Relaxed crystal structures

Rb3PO4 (P213), relaxed in r2SCAN:
{"group": "P2_13", "cell": {"a": 8.428}, "sites": [["P", "4a", 0.983, 0.983, 0.983], ["Rb", "4a", 0.2761, 0.2761, 0.2761], ["Rb", "4a", 0.5257, 0.5257, 0.5257], ["Rb", "4a", 0.7593, 0.7593, 0.7593], ["O", "4a", 0.0887, 0.0887, 0.0887], ["O", "12b", 0.0291, 0.0026, 0.8053]]}

Rb2BeSiO4 (F-43m), relaxed in LDA:
{"group": "F-43m", "cell": {"a": 7.452}, "sites": [["Si", "4a", 0, 0, 0], ["Be", "4c", 0.25, 0.25, 0.25], ["Rb", "4b", 0.5, 0.5, 0.5], ["Rb", "4d", 0.75, 0.75, 0.75], ["O", "16e", 0.1252, 0.1252, 0.1252]]}

Rb2LiPO4 (F-43m), relaxed in r2SCAN:
{"group": "F-43m", "cell": {"a": 7.864}, "sites": [["P", "4a", 0, 0, 0], ["Li", "4c", 0.25, 0.25, 0.25], ["Rb", "4b", 0.5, 0.5, 0.5], ["Rb", "4d", 0.75, 0.75, 0.75], ["O", "16e", 0.1131, 0.1131, 0.1131]]}

Rb2BeSiO4 (F-43m), relaxed in PBE0:
{"group": "F-43m", "cell": {"a": 7.555}, "sites": [["Rb", "4a", 0, 0, 0], ["Rb", "4c", 0.25, 0.25, 0.25], ["Be", "4b", 0.5, 0.5, 0.5], ["Si", "4d", 0.75, 0.75, 0.75], ["O", "16e", 0.6257, 0.6257, 0.6257]]}

Rb2BeSiO4 (Cmc21), relaxed in r2SCAN:
{"group": "Cmc2_1", "cell": {"a": 5.381, "b": 11.693, "c": 7.501}, "sites": [["Si", "4a", 0, 0.21, 0.112], ["Be", "4a", 0, 0.29, 0.394], ["Rb", "4a", 0, 0.4258, 0.8163], ["Rb", "4a", 0, 0.0915, 0.6778], ["O", "4a", 0, 0.3437, 0.181], ["O", "4a", 0, 0.1522, 0.312], ["O", "8b", 0.2486, 0.1764, 0.0004]]}

Rb2BeSiO4 (C2), relaxed in r2SCAN:
{"group": "C2", "cell": {"a": 6.098, "b": 10.175, "c": 4.438, "beta": 110.04}, "sites": [["Si", "2a", 0, 0, 0], ["Be", "2b", 0, 0.0048, 0.5], ["Rb", "2a", 0, 0.3491, 0], ["Rb", "2b", 0, 0.6597, 0.5], ["O", "4c", 0.1533, 0.0851, 0.8299], ["O", "4c", 0.1521, 0.9187, 0.3213]]}
